Relaxed point defects in NdLuO3 (Pnma)

Each is one defect in a periodic cell, named by the atoms that it adds and removes. Nearby atoms may have rearranged, and its site needn't be the most stable one. Unless it was free, the lattice is the bulk crystal's, which may come from another functional.

One O vacancy (Lu16Nd16O47, charge +2), loosely relaxed in r2SCAN:
79
Lattice="0 0 11.4451 -5.9821 -8.3172 5.7226 5.9821 -8.3172 5.7226" pbc="T T T"
Nd -0.31 -2.14 2.998
O 1.149 -3.703 3.922
O -1.798 -3.529 4.602
O -0.305 -6.275 4.96
Nd 3.282 -6.179 5.75
Lu -0.004 -4.195 5.71
Lu 5.929 -8.351 5.752
Nd -2.635 -6.397 5.754
O 0.345 -2.062 6.396
O -4.116 -7.902 6.779
O 1.823 -7.715 6.797
O 1.891 -4.63 6.817
O 4.765 -7.638 7.435
O -1.133 -4.919 7.423
O -1.116 -7.902 7.517
O -2.653 -10.458 7.872
O 3.381 -10.326 7.959
Lu -2.786 -4.252 8.426
Nd 0.384 -6.386 8.473
Lu 2.964 -12.443 8.606
Lu -3 -8.339 8.615
Lu 3.026 -8.25 8.569
Nd -0.278 -1.953 8.623
Nd -0.339 -10.304 8.723
O -3.404 -6.211 9.291
O 2.657 -6.169 9.348
O 1.118 -8.714 9.613
O 1.176 -11.819 9.702
O -4.81 -8.937 9.686
O 1.229 -3.402 9.747
O -1.826 -8.978 10.349
O -1.896 -12.106 10.413
O 4.113 -8.69 10.411
O -1.937 -3.729 10.36
O -0.386 -6.236 10.692
O -0.363 -14.56 10.81
Nd -3.35 -10.505 11.312
Nd 2.667 -10.295 11.309
Lu -5.926 -8.262 11.425
Lu -0.04 -8.286 11.427
Lu 0.029 -4.15 11.412
Lu 0.041 -12.465 11.457
Nd -2.694 -6.05 11.471
Nd 3.321 -6.405 11.571
O 0.351 -10.38 12.089
O 0.31 -2.097 12.209
O 1.853 -7.908 12.52
O -4.187 -7.538 12.549
O 1.793 -4.856 12.538
O 1.813 -13.152 12.594
O -1.188 -4.708 13.187
O 4.835 -7.898 13.256
O -0.96 -12.728 13.437
O -1.031 -7.934 13.355
O 3.377 -10.499 13.513
O -2.761 -10.315 13.557
Nd 0.316 -14.565 14.13
Nd -0.502 -10.299 14.221
Lu -3.023 -8.23 14.243
Nd 0.324 -6.185 14.168
Lu 2.935 -8.457 14.346
Lu 2.982 -4.204 14.268
Lu -2.991 -12.434 14.375
O 2.61 -6.355 15.012
O -3.38 -6.168 15.01
O -4.904 -8.672 15.329
O 1.227 -9.317 15.49
O -1.707 -11.668 16.037
O 4.196 -8.99 16.041
O -1.938 -8.672 16.123
O -0.297 -14.455 16.386
Nd -3.335 -10.262 17.095
Lu 0.034 -8.391 17.138
Nd 2.729 -10.433 17.223
Lu -0.139 -12.451 17.314
O 1.927 -12.707 18.042
O 0.354 -10.41 17.974
O -1.193 -13.181 18.925
Nd 0.261 -14.699 20.053

One O vacancy (Lu16Nd16O47), loosely relaxed in r2SCAN:
79
Lattice="0 0 11.4451 -5.9821 -8.3172 5.7226 5.9821 -8.3172 5.7226" pbc="T T T"
Nd -0.341 -2.098 2.963
O 1.169 -3.6 3.96
O -1.834 -3.589 4.65
O -0.343 -6.243 4.972
Lu -5.976 -8.31 5.72
Lu -0.002 -4.162 5.73
Lu 0.005 -0.007 5.723
Nd -2.646 -6.258 5.825
Nd 3.335 -6.249 5.834
O 0.359 -2.084 6.472
O -4.141 -7.766 6.803
O 1.834 -7.765 6.814
O 1.812 -4.757 6.833
O -1.157 -7.764 7.48
O 4.8 -7.738 7.469
O -1.173 -4.743 7.498
O -2.645 -10.413 7.822
O 3.338 -10.394 7.888
Nd 0.338 -6.259 8.473
Lu 2.984 -12.478 8.608
Lu -2.993 -8.332 8.576
Lu 2.998 -8.305 8.595
Lu -2.991 -4.159 8.576
Lu 2.987 -4.161 8.583
Nd -0.342 -10.386 8.697
Nd -0.338 -2.059 8.69
O -3.327 -6.246 9.298
O 2.636 -6.231 9.345
O 1.164 -11.88 9.695
O -4.817 -8.906 9.678
O 1.153 -8.869 9.678
O 1.178 -3.549 9.692
O -1.824 -11.909 10.334
O -1.818 -8.919 10.326
O 4.146 -8.872 10.365
O -1.841 -3.595 10.356
O -0.344 -14.553 10.694
O -0.359 -6.229 10.689
Nd -3.327 -10.405 11.322
Nd 2.638 -10.383 11.335
Lu -0.021 -8.31 11.446
Lu 0.007 -4.156 11.434
Lu -0.001 -12.477 11.453
Nd -2.674 -6.195 11.531
Nd 3.334 -6.272 11.564
O 0.33 -10.393 12.199
O 0.342 -2.076 12.189
O 1.837 -13.05 12.535
O -4.167 -7.707 12.541
O 1.824 -4.751 12.539
O 1.805 -7.748 12.555
O -1.199 -13.073 13.18
O 4.814 -7.766 13.215
O -1.194 -7.673 13.175
O -1.153 -4.676 13.225
O -2.647 -10.396 13.545
O 3.337 -10.412 13.551
Nd 0.34 -14.553 14.206
Nd 0.334 -6.209 14.186
Lu -2.982 -8.309 14.283
Lu 2.976 -8.335 14.314
Lu 2.997 -4.17 14.297
Nd -0.354 -10.421 14.421
O -3.342 -6.236 15.059
O 2.637 -6.249 15.051
O 1.17 -8.959 15.408
O -4.822 -8.866 15.383
O -1.806 -11.878 16.052
O -1.821 -8.883 16.053
O 4.172 -8.892 16.058
O -0.343 -14.56 16.428
Nd -3.329 -10.374 17.044
Nd 2.68 -10.365 17.103
Lu 0.002 -12.475 17.174
Lu 0.01 -8.331 17.155
O 0.347 -10.41 17.909
O 1.817 -13.028 18.286
O -1.17 -13.075 18.901
Nd 0.338 -14.578 19.923

One O vacancy (Lu16Nd16O47, charge -2), relaxed in r2SCAN:
79
Lattice="0 0 11.4451 -5.9821 -8.3172 5.7226 5.9821 -8.3172 5.7226" pbc="T T T"
Nd -0.351 -1.969 2.929
O 1.203 -3.419 4.018
O -1.852 -3.763 4.643
O -0.31 -6.21 4.987
Lu 0.043 -4.121 5.72
Lu -0.039 -8.294 5.764
Nd 3.267 -6.375 5.789
Nd -2.619 -6.086 5.855
O 0.361 -2.069 6.493
O -4.163 -7.63 6.802
O 1.796 -7.811 6.889
O 1.807 -4.797 6.851
O 4.827 -8.026 7.503
O -1.209 -7.553 7.455
O -1.143 -4.531 7.55
O -2.639 -10.312 7.837
O 3.306 -10.494 7.964
Lu -2.972 -8.252 8.541
Nd 0.364 -6.076 8.47
Lu -3.012 -12.394 8.633
Nd -0.31 -10.555 8.625
Lu 2.961 -8.361 8.66
Nd -0.383 -2.229 8.706
O -3.378 -6.154 9.304
O 2.669 -6.307 9.373
O 1.09 -12.113 9.622
O -4.863 -8.74 9.631
O 1.147 -3.764 9.625
O 1.184 -9.07 9.721
O -1.801 -11.771 10.35
O -1.795 -3.48 10.318
O 4.196 -9.03 10.352
O -1.91 -8.709 10.401
O -0.349 -14.576 10.652
O -0.355 -6.24 10.678
Nd 2.626 -10.558 11.323
Nd -3.316 -10.286 11.397
Lu 0.032 -8.312 11.401
Lu -0.046 -4.176 11.442
Lu -0.071 -12.515 11.51
Lu 5.946 -8.324 11.469
Nd -2.661 -6.345 11.518
Nd 3.368 -6.057 11.59
O 0.33 -10.392 12.147
O 0.34 -2.091 12.16
O 1.935 -12.815 12.398
O -4.088 -7.917 12.51
O 1.769 -7.627 12.559
O 1.76 -4.644 12.623
O -1.382 -13.478 12.948
O 4.786 -7.573 13.146
O -1.221 -4.866 13.142
O -1.132 -7.825 13.226
O 3.278 -10.324 13.533
O -2.548 -10.488 13.589
Nd 0.275 -14.671 14.243
Lu 3.035 -8.258 14.235
Nd 0.358 -6.288 14.185
Lu -2.823 -12.549 14.286
Lu -2.976 -4.242 14.263
Lu 2.775 -12.36 14.419
Nd -0.175 -10.219 14.386
Lu -2.982 -8.374 14.355
O 2.674 -6.146 14.994
O -3.333 -6.325 15.07
O -4.752 -9.08 15.438
O 1.228 -8.662 15.455
O 4.207 -8.788 15.986
O -1.763 -9.025 16.056
O -2.038 -12.178 16.318
O -0.342 -14.582 16.464
Lu 0.107 -12.427 16.979
Nd -3.348 -10.482 17.059
Nd 2.714 -10.198 17.129
Lu -5.928 -8.304 17.118
O 0.35 -10.373 17.88
O 1.78 -13.177 18.266
O -1.11 -12.846 18.973
Nd 0.326 -14.415 19.898

One O vacancy (Lu16Nd16O47, charge -4), loosely relaxed in r2SCAN:
79
Lattice="0 0 11.4451 -5.9821 -8.3172 5.7226 5.9821 -8.3172 5.7226" pbc="T T T"
Nd -0.304 -1.976 2.913
O 1.382 -3.252 4.202
O -1.919 -3.861 4.778
O -0.314 -6.233 5.015
Lu 0.054 -4.112 5.696
Lu -0.05 -8.325 5.759
Nd 3.264 -6.402 5.778
Nd -2.612 -6.044 5.901
O 0.352 -2.071 6.535
O 1.838 -7.9 6.829
O -4.196 -7.651 6.77
O 1.762 -4.882 6.86
O 4.786 -7.972 7.454
O -1.19 -7.57 7.452
O -1.115 -4.515 7.559
O -2.66 -10.324 7.784
O 3.317 -10.525 8.019
Lu -2.979 -8.279 8.492
Nd 0.3 -6.062 8.536
Lu -3.055 -12.382 8.629
Nd -0.306 -10.582 8.631
Lu 2.966 -8.377 8.648
Nd -0.403 -2.295 8.743
O -3.329 -6.126 9.045
O 2.644 -6.329 9.364
O 1.105 -12.141 9.597
O 1.184 -9.077 9.712
O -4.81 -8.695 9.683
O 1.1 -3.819 9.668
O -1.772 -11.753 10.31
O 4.203 -9.038 10.344
O -1.858 -8.746 10.321
O -1.822 -3.497 10.299
O -0.386 -14.571 10.627
O -0.385 -6.261 10.73
Nd 2.593 -10.615 11.23
Nd -2.801 -6.4 11.347
Nd -3.301 -10.237 11.381
Lu 0.019 -8.323 11.406
Lu -0.082 -12.519 11.483
Lu 5.924 -8.341 11.498
Nd 3.387 -6.035 11.575
Lu -0.207 -4.23 11.644
O 0.31 -10.409 12.142
O 0.261 -2.058 12.103
O 1.893 -12.802 12.379
O 1.763 -7.571 12.528
O 1.912 -4.496 12.458
O -4.134 -7.912 12.57
O -1.4 -13.434 12.955
O 4.757 -7.52 13.144
O -1.11 -7.996 13.269
O 3.272 -10.309 13.469
O -2.605 -10.521 13.606
O -0.512 -4.214 13.873
Lu -2.732 -4.359 14.144
Nd 0.298 -14.656 14.223
Lu 3.004 -8.272 14.198
Nd 0.274 -6.381 14.217
Lu -2.916 -12.577 14.251
Lu 2.718 -12.3 14.4
Nd -0.263 -10.259 14.398
Lu -3.003 -8.381 14.379
O 2.598 -6.133 14.986
O -3.292 -6.339 15.1
O -4.771 -9.114 15.432
O 1.146 -8.644 15.373
O 4.147 -8.779 15.98
O -1.785 -9.072 16.075
O -1.941 -12.155 16.172
O -0.303 -14.591 16.454
Lu 0.138 -12.421 16.976
Nd -3.43 -10.603 17.025
Lu -5.947 -8.299 17.086
Nd 2.724 -10.227 17.183
O 0.365 -10.379 17.889
O 1.738 -13.152 18.283
O -1.135 -12.835 18.961
Nd 0.375 -14.347 19.875

One O vacancy (Lu16Nd16O47, charge -3, atomic moments summing to 0.6 μB), relaxed in r2SCAN:
79
Lattice="0 0 11.4451 -5.9821 -8.3172 5.7226 5.9821 -8.3172 5.7226" pbc="T T T"
Nd -0.349 -1.962 2.948
O 1.241 -3.382 4.042
O -1.757 -3.678 4.548
O -0.27 -6.199 5.001
Lu 0.049 -4.111 5.714
Lu -0.02 -8.316 5.793
Nd 3.256 -6.298 5.783
Nd -2.585 -6.186 5.803
O 0.377 -2.049 6.498
O -4.153 -7.676 6.786
O 1.86 -4.708 6.85
O 1.806 -7.734 6.891
O 4.849 -8.037 7.501
O -1.186 -7.547 7.487
O -1.105 -4.506 7.542
O -2.658 -10.323 7.848
O 3.322 -10.474 7.948
Lu -2.964 -8.254 8.546
Nd 0.404 -6.047 8.463
Lu -3.021 -12.411 8.615
Lu 2.969 -8.349 8.631
Nd -0.335 -10.556 8.709
Nd -0.391 -2.245 8.705
O -3.381 -6.163 9.274
O 2.695 -6.3 9.371
O 1.104 -12.126 9.598
O -4.866 -8.709 9.641
O 1.136 -3.77 9.622
O 1.195 -9.03 9.685
O 4.203 -8.989 10.346
O -1.823 -3.534 10.311
O -1.823 -11.877 10.383
O -1.892 -8.797 10.373
O -0.349 -14.605 10.624
O -0.362 -6.247 10.651
Nd 2.635 -10.56 11.282
Nd -3.292 -10.355 11.412
Lu 0.023 -8.316 11.382
Lu -0.042 -4.183 11.438
Lu -0.014 -12.564 11.534
Lu 5.956 -8.318 11.487
Nd -2.686 -6.28 11.504
Nd 3.341 -6.105 11.608
O 0.326 -10.433 11.948
O 0.346 -2.108 12.165
O 2.058 -12.823 12.265
O -4.115 -7.83 12.536
O 1.753 -7.68 12.571
O 1.672 -4.749 12.697
O -1.361 -13.498 12.97
O -1.248 -4.892 13.108
O -1.148 -7.818 13.191
O 4.78 -7.58 13.156
O 3.263 -10.33 13.507
O -2.525 -10.467 13.613
Nd 0.345 -6.305 14.17
Lu -2.975 -4.218 14.241
Nd 0.256 -14.696 14.294
Lu 2.77 -12.379 14.348
Nd -0.064 -10.2 14.279
Lu -2.962 -8.375 14.338
Lu 3.04 -8.274 14.252
Lu -2.747 -12.522 14.353
O -3.31 -6.306 15.036
O 2.666 -6.166 14.985
O -4.757 -9.077 15.418
O 1.266 -8.684 15.511
O 4.236 -8.879 15.955
O -1.857 -8.851 16.171
O -0.351 -14.555 16.5
O -2.202 -12.256 16.481
Lu 0 -12.347 16.961
Nd -3.36 -10.411 17.065
Nd 2.699 -10.247 17.108
Lu -5.946 -8.309 17.103
O 0.356 -10.35 17.979
O 1.78 -13.106 18.231
O -1.117 -12.846 19.003
Nd 0.35 -14.403 19.86

One O vacancy (Lu16Nd16O47, charge -1, atomic moments summing to 0.5 μB), relaxed in r2SCAN:
79
Lattice="0 0 11.4451 -5.9821 -8.3172 5.7226 5.9821 -8.3172 5.7226" pbc="T T T"
Nd -0.338 -1.969 2.944
O 1.201 -3.424 4.015
O -1.868 -3.759 4.666
O -0.331 -6.224 4.983
Lu -0.032 -8.304 5.738
Lu 0.036 -4.136 5.717
Nd 3.322 -6.363 5.819
Nd -2.631 -6.104 5.846
O 0.354 -2.077 6.483
O 1.851 -7.879 6.818
O -4.17 -7.63 6.814
O 1.782 -4.847 6.843
O -1.194 -7.594 7.446
O 4.821 -7.955 7.502
O -1.149 -4.555 7.553
O -2.641 -10.325 7.835
O 3.329 -10.484 7.945
Lu -2.968 -8.264 8.535
Nd 0.317 -6.114 8.488
Lu 3.038 -4.223 8.54
Lu -3.014 -12.411 8.634
Nd -0.318 -10.525 8.631
Lu 2.959 -8.356 8.655
Nd -0.371 -2.202 8.699
O -3.34 -6.163 9.3
O 2.637 -6.302 9.352
O 1.099 -12.084 9.618
O -4.864 -8.726 9.628
O 1.132 -3.747 9.634
O 1.179 -9.053 9.719
O -1.796 -11.77 10.338
O 4.189 -9.014 10.349
O -1.785 -3.47 10.327
O -1.894 -8.715 10.391
O -0.342 -14.561 10.683
O -0.354 -6.239 10.701
Nd 2.634 -10.537 11.339
Nd -3.324 -10.275 11.371
Lu 0.034 -8.322 11.421
Lu -0.053 -12.496 11.48
Lu 5.943 -8.319 11.473
Nd -2.655 -6.352 11.523
Lu -0.042 -4.17 11.459
Nd 3.364 -6.081 11.56
O 0.332 -10.396 12.184
O 0.339 -2.083 12.175
O 1.917 -12.839 12.438
O -4.095 -7.914 12.507
O 1.793 -7.616 12.537
O 1.83 -4.604 12.558
O -1.311 -13.322 13.049
O -1.133 -7.852 13.239
O 4.781 -7.582 13.157
O -1.206 -4.869 13.16
O 3.303 -10.329 13.55
O -2.598 -10.479 13.576
Nd 0.31 -14.659 14.235
Lu 3.013 -8.263 14.243
Nd 0.348 -6.318 14.199
Lu -2.965 -4.237 14.278
Lu 2.844 -12.379 14.4
Nd -0.283 -10.288 14.409
Lu -2.997 -8.367 14.354
O 2.658 -6.159 15.03
O -3.346 -6.319 15.07
O 1.13 -8.693 15.347
O -4.767 -9.065 15.441
O 4.169 -8.751 16.027
O -1.79 -9.018 16.066
O -1.914 -12.103 16.159
O -0.339 -14.573 16.453
Lu 0.117 -12.452 17.056
Nd -3.333 -10.505 17.058
Nd 2.728 -10.215 17.148
Lu -5.925 -8.311 17.132
O 0.359 -10.388 17.873
O 1.791 -13.187 18.288
O -1.113 -12.86 18.951
Nd 0.323 -14.43 19.916

One O vacancy (Lu16Nd16O47, charge +1, atomic moments summing to 0.4 μB), relaxed in r2SCAN:
79
Lattice="0 0 11.4451 -5.9821 -8.3172 5.7226 5.9821 -8.3172 5.7226" pbc="T T T"
Nd -0.319 -2.152 2.985
O 1.144 -3.703 3.931
O -1.799 -3.49 4.611
O -0.336 -6.249 4.981
Lu 5.93 -8.337 5.741
Lu -0.03 -4.177 5.731
Nd -2.653 -6.377 5.785
Nd 3.306 -6.143 5.792
O 0.345 -2.068 6.432
O -4.124 -7.9 6.789
O 1.804 -7.662 6.821
O 1.869 -4.607 6.809
O 4.76 -7.622 7.426
O -1.124 -7.885 7.535
O -1.173 -4.873 7.454
O -2.649 -10.456 7.855
O 3.367 -10.331 7.898
Nd 0.35 -6.351 8.494
Lu -2.886 -4.226 8.482
Lu 2.972 -12.436 8.615
Lu -3.006 -8.353 8.621
Lu 3.015 -8.261 8.556
Nd -0.338 -10.313 8.69
Nd -0.305 -1.975 8.651
O -3.378 -6.255 9.303
O 2.643 -6.176 9.34
O 1.122 -8.744 9.623
O 1.181 -11.802 9.704
O -4.798 -8.979 9.706
O 1.198 -3.438 9.736
O -1.813 -8.995 10.345
O -1.882 -12.075 10.39
O 4.125 -8.72 10.386
O -1.917 -3.751 10.382
O -0.376 -6.247 10.719
O -0.356 -14.562 10.75
Nd -3.342 -10.508 11.33
Nd 2.657 -10.283 11.33
Lu 0.037 -12.472 11.438
Lu -5.929 -8.291 11.43
Lu -0.041 -8.309 11.448
Lu 0.03 -4.158 11.431
Nd 3.332 -6.376 11.55
Nd -2.685 -6.077 11.493
O 0.349 -10.399 12.141
O 0.325 -2.092 12.2
O 1.879 -7.913 12.498
O -4.17 -7.587 12.546
O 1.799 -4.856 12.543
O 1.8 -13.163 12.574
O -1.156 -4.677 13.229
O -1.074 -12.843 13.32
O 4.848 -7.878 13.252
O -1.059 -7.849 13.318
O 3.354 -10.478 13.544
O -2.705 -10.332 13.567
Nd 0.314 -14.535 14.158
Nd 0.333 -6.189 14.204
Nd -0.432 -10.373 14.301
Lu 2.954 -8.404 14.344
Lu -2.992 -8.254 14.259
Lu 2.992 -4.204 14.265
Lu -3.006 -12.433 14.364
O 2.636 -6.32 15.03
O -3.358 -6.175 15.025
O -4.884 -8.711 15.339
O 1.2 -9.113 15.459
O -1.748 -11.728 16.04
O 4.19 -9.008 16.043
O -1.921 -8.698 16.136
O -0.317 -14.509 16.405
Nd -3.337 -10.281 17.084
Lu 0.032 -8.346 17.148
Lu -0.083 -12.469 17.24
Nd 2.692 -10.465 17.155
O 0.351 -10.405 17.92
O 1.902 -12.797 18.147
O -1.181 -13.157 18.903
Nd 0.303 -14.664 19.995

One interstitial O atom (Lu16Nd16O49, charge -2), loosely relaxed in r2SCAN:
81
Lattice="0 0 11.4451 -5.9821 -8.3172 5.7226 5.9821 -8.3172 5.7226" pbc="T T T"
Lu -2.897 -4.068 2.849
Nd -0.224 -1.897 2.849
O 1.205 -3.47 3.995
O -1.549 -3.076 4.194
O -0.419 -6.144 4.996
Nd -2.829 -6.423 5.736
Lu -0.265 -4.057 5.727
Lu -0.006 -8.243 5.762
Nd 3.281 -6.083 5.835
O -2.446 -4.22 6.167
O 0.28 -1.981 6.504
O 1.865 -4.491 6.727
O -4.157 -8.067 6.805
O 1.772 -7.569 6.86
O 4.861 -7.897 7.522
O -1.229 -7.603 7.464
O 3.313 -10.346 7.703
O -2.676 -10.421 7.856
O -0.722 -4.386 7.96
Lu -2.97 -4.236 8.364
Lu 2.944 -8.355 8.533
Nd 0.366 -6.221 8.51
Lu -2.94 -8.335 8.618
Nd -0.347 -10.558 8.691
Nd -0.331 -2.193 8.75
O -3.291 -6.264 9.308
O 2.645 -6.22 9.289
O 1.168 -8.996 9.646
O 1.159 -12.075 9.675
O -4.843 -8.708 9.714
O 1.312 -3.553 9.84
O -1.778 -9.096 10.306
O -1.867 -12.075 10.41
O 4.06 -8.585 10.445
O -1.907 -3.807 10.417
O -0.367 -14.614 10.65
O -0.317 -6.344 10.725
Nd -3.403 -10.554 11.33
Nd 2.792 -10.368 11.377
Lu -0.003 -8.425 11.41
Lu 0.03 -12.561 11.532
Nd 3.288 -6.373 11.498
Nd -2.662 -6.085 11.493
Lu 0.027 -4.227 11.464
O 0.303 -2.153 12.07
O 0.443 -10.508 12.203
O 1.84 -7.871 12.532
O -4.184 -7.571 12.56
O 1.779 -4.888 12.608
O 1.459 -13.522 12.792
O -1.269 -13.185 13.19
O 4.786 -7.585 13.237
O -1.188 -4.87 13.167
O -1.071 -7.93 13.258
O -2.633 -10.381 13.532
O 3.335 -10.365 13.657
Lu -3.013 -8.31 14.231
Nd 0.318 -6.326 14.228
Nd 0.278 -14.686 14.306
Lu -2.975 -12.429 14.311
Lu 3.032 -8.296 14.333
Lu 2.937 -4.178 14.3
Nd -0.316 -10.301 14.407
O -3.303 -6.204 14.943
O 2.607 -6.231 15.07
O 1.199 -11.841 15.371
O -4.769 -8.896 15.404
O 1.132 -8.763 15.406
O -1.746 -11.721 15.982
O 4.183 -9.023 16.03
O -1.865 -8.737 16.081
O -0.371 -14.454 16.542
Nd 2.632 -10.518 16.959
Nd -3.354 -10.29 17.048
Lu -0.03 -12.39 17.125
Lu 5.927 -8.333 17.106
Lu 0.002 -16.578 17.255
O 0.32 -10.304 17.909
O 1.878 -12.846 18.2
O -1.078 -12.815 19.016
Nd 0.383 -14.405 19.907

One interstitial O atom (Lu16Nd16O49), loosely relaxed in r2SCAN:
81
Lattice="0 0 11.4451 -5.9821 -8.3172 5.7226 5.9821 -8.3172 5.7226" pbc="T T T"
Lu -2.948 -4.109 2.913
Nd -0.323 -1.952 2.947
O 1.201 -3.46 3.99
O -1.708 -3.274 4.507
O -0.372 -6.154 5.007
Nd -2.663 -6.528 5.721
Lu -0.058 -4.084 5.695
Lu 0.068 -8.262 5.758
Nd 3.353 -6.106 5.837
O 0.357 -1.995 6.484
O -4.087 -8.029 6.751
O 1.886 -4.54 6.764
O 1.803 -7.568 6.86
O 4.86 -7.857 7.507
O -1.164 -7.659 7.489
O -0.964 -4.485 7.656
O 3.342 -10.368 7.825
O -2.648 -10.409 7.855
Nd 0.375 -6.142 8.489
Lu -2.978 -4.176 8.529
Nd -0.348 -10.469 8.646
Lu -2.952 -8.324 8.614
Lu 2.959 -8.304 8.551
Nd -0.316 -2.199 8.705
O -3.328 -6.24 9.31
O 2.681 -6.21 9.312
O 1.008 -12.119 9.494
O 1.198 -8.983 9.678
O -4.87 -8.705 9.655
O 1.226 -3.648 9.745
O -1.787 -9.043 10.309
O -1.86 -12.071 10.412
O 4.15 -8.631 10.378
O -1.858 -3.769 10.376
O -0.322 -14.609 10.686
O -0.325 -6.301 10.702
Nd -3.332 -10.511 11.345
Lu 0.036 -12.494 11.422
Nd 2.726 -10.17 11.424
Lu -0.021 -8.364 11.399
Lu -0.025 -0.035 11.404
Lu -5.939 -8.267 11.518
Nd -2.641 -6.104 11.535
Lu 0.04 -4.209 11.497
Nd 3.337 -6.323 11.552
O 2.543 -12.606 11.899
O 0.406 -10.47 12.174
O 0.327 -2.145 12.166
O 1.897 -7.914 12.492
O -4.166 -7.578 12.565
O 1.772 -4.901 12.625
O 1.617 -13.471 12.699
O -1.158 -13.132 13.19
O -1.101 -7.878 13.232
O 4.792 -7.628 13.21
O -1.19 -4.822 13.214
O -2.617 -10.382 13.543
O 3.363 -10.367 13.639
Lu -3.019 -8.319 14.241
Nd 0.338 -6.336 14.224
Nd 0.271 -14.686 14.328
Lu -2.929 -12.443 14.323
Lu 2.954 -4.168 14.294
Nd -0.314 -10.294 14.386
Lu 3.048 -8.294 14.367
O -3.309 -6.228 14.989
O 2.638 -6.227 15.079
O 1.211 -11.823 15.366
O -4.774 -8.958 15.403
O 1.115 -8.725 15.356
O -1.737 -11.711 15.992
O 4.191 -9.022 16.056
O -1.864 -8.699 16.111
O -0.334 -14.469 16.493
Lu -0.009 -12.394 17.126
Nd 2.687 -10.528 17.067
Nd -3.339 -10.297 17.065
O 0.373 -10.315 17.889
O 1.913 -12.843 18.184
O -1.168 -12.918 18.904
Nd 0.356 -14.408 19.919

One interstitial O atom (Lu16Nd16O49, charge -1, atomic moments summing to 0.9 μB), loosely relaxed in r2SCAN:
81
Lattice="0 0 11.4451 -5.9821 -8.3172 5.7226 5.9821 -8.3172 5.7226" pbc="T T T"
Nd -0.233 -1.909 2.849
Lu -2.922 -4.088 2.957
O 1.189 -3.489 4.004
O -1.565 -3.043 4.328
O -0.431 -6.133 5.018
Nd -2.777 -6.52 5.73
Lu -0.195 -4.054 5.714
Lu 0.024 -8.25 5.773
Nd 3.315 -6.075 5.831
O -2.692 -4.16 5.762
O 0.312 -1.985 6.513
O -4.154 -8.069 6.814
O 1.853 -4.51 6.753
O 1.781 -7.555 6.866
O 4.876 -7.91 7.519
O -1.198 -7.631 7.491
O 3.337 -10.357 7.793
O -0.89 -4.425 7.794
O -2.686 -10.424 7.868
Lu 2.955 -8.316 8.542
Nd 0.368 -6.156 8.499
Lu -3.007 -4.208 8.459
Lu -2.937 -8.329 8.636
Nd -0.359 -10.527 8.671
Nd -0.334 -2.218 8.743
O -3.309 -6.259 9.342
O 2.655 -6.208 9.297
O 1.027 -12.141 9.551
O 1.184 -8.999 9.666
O -4.843 -8.73 9.701
O 1.247 -3.651 9.777
O -1.773 -9.106 10.306
O -1.877 -12.117 10.434
O 4.091 -8.525 10.429
O -1.898 -3.804 10.414
O -0.341 -14.627 10.674
O -0.339 -6.33 10.717
Nd -3.375 -10.554 11.337
Nd 2.74 -10.155 11.407
Lu -0.029 -8.39 11.401
Lu 0.081 -12.557 11.501
Nd 3.329 -6.347 11.522
Nd -2.673 -6.069 11.542
Lu 0.028 -4.242 11.491
O 0.319 -2.168 12.085
O 0.432 -10.498 12.18
O 1.883 -7.922 12.498
O -4.181 -7.566 12.571
O 1.759 -4.915 12.63
O 1.606 -13.477 12.757
O -1.206 -13.169 13.189
O 4.783 -7.602 13.227
O -1.195 -4.833 13.225
O -1.076 -7.922 13.261
O -2.619 -10.387 13.535
O 3.338 -10.38 13.636
Lu -3.025 -8.325 14.233
Nd 0.31 -14.692 14.28
Lu -2.944 -12.439 14.316
Nd 0.315 -6.332 14.253
Lu 2.939 -4.187 14.302
Nd -0.309 -10.289 14.389
Lu 3.039 -8.298 14.358
O -3.316 -6.234 14.959
O 2.613 -6.24 15.077
O 1.218 -11.812 15.386
O -4.762 -8.959 15.412
O 1.109 -8.726 15.383
O -1.743 -11.714 15.986
O 4.187 -9.051 16.036
O -1.88 -8.714 16.111
O -0.325 -14.453 16.504
Nd 2.664 -10.531 17.048
Lu -0.018 -12.391 17.12
Nd -3.346 -10.304 17.061
Lu 5.936 -8.349 17.098
Lu 0.027 -16.575 17.251
O 0.338 -10.302 17.904
O 1.893 -12.818 18.235
O -1.147 -12.866 18.939
Nd 0.362 -14.388 19.909
